Relaxed surfaces of SnVO4 (Cmmm)

Miller indices refer to the conventional cell with roughly a = 6.5 Å, b = 6.5 Å, c = 3.1 Å. A slab's termination, or an adsorbate's site, needn't be the most stable one. Unless it was free, the lattice is the bulk crystal's, which may come from another functional.

A (010) slab with O added as an adsorbate (25 O, 6 Sn and 6 V atoms, net moment 6 μB), relaxed in r2SCAN with the first 22 atoms held:
37
Lattice="6.208 0 0 0 6.4761 0 0 0 23.5066" pbc="T T F"
O 0.04 6.47 6.052
O 3.143 6.47 6.052
O 1.533 1.974 6.993
O 4.637 1.974 6.993
O 1.533 4.49 6.993
O 4.637 4.49 6.993
V 1.402 6.47 7.053
V 4.506 6.47 7.053
Sn 3.084 3.232 7.333
Sn 6.188 3.232 7.333
O 3.065 6.47 8.465
O 6.169 6.47 8.465
O 3.092 3.232 9.304
O 6.196 3.232 9.304
O 1.541 1.365 10.507
O 4.645 1.365 10.507
V 1.541 3.232 10.507
V 4.645 3.232 10.507
O 1.541 5.099 10.507
O 4.645 5.099 10.507
Sn 3.093 6.47 10.507
Sn 6.197 6.47 10.507
O 3.124 3.235 11.672
O 0.021 3.233 11.796
O 6.04 0.002 12.526
O 3.094 6.456 12.557
Sn 3.236 3.226 13.633
O 1.737 1.902 13.857
Sn 0.143 3.225 13.909
O 1.74 4.54 13.927
O 4.737 4.57 13.906
V 5.042 6.457 13.934
O 4.739 1.905 13.968
V 2.01 6.47 14.056
O 0.179 6.467 14.927
O 3.31 6.471 15.07
O 0.141 3.26 15.912

A (010) slab (24 O, 6 Sn and 6 V atoms, net moment 6 μB), relaxed in r2SCAN with the first 22 atoms held:
36
Lattice="6.208 0 0 0 6.4761 0 0 0 23.5066" pbc="T T F"
O 0.04 6.47 6.052
O 3.143 6.47 6.052
O 1.533 1.974 6.993
O 4.637 1.974 6.993
O 1.533 4.49 6.993
O 4.637 4.49 6.993
V 1.402 6.47 7.053
V 4.506 6.47 7.053
Sn 3.084 3.232 7.333
Sn 6.188 3.232 7.333
O 3.065 6.47 8.465
O 6.169 6.47 8.465
O 3.092 3.232 9.304
O 6.196 3.232 9.304
O 1.541 1.365 10.507
O 4.645 1.365 10.507
V 1.541 3.232 10.507
V 4.645 3.232 10.507
O 1.541 5.099 10.507
O 4.645 5.099 10.507
Sn 3.093 6.47 10.507
Sn 6.197 6.47 10.507
O 3.097 3.232 11.711
O 6.201 3.232 11.711
O 0.012 6.47 12.549
O 3.117 6.47 12.549
Sn 0.007 3.233 13.682
Sn 3.112 3.234 13.682
O 1.559 1.975 14.02
O 4.663 1.975 14.021
O 1.559 4.491 14.022
O 4.663 4.491 14.022
V 1.697 6.471 13.964
V 4.801 6.471 13.963
O 3.052 6.471 14.969
O 6.158 6.472 14.968
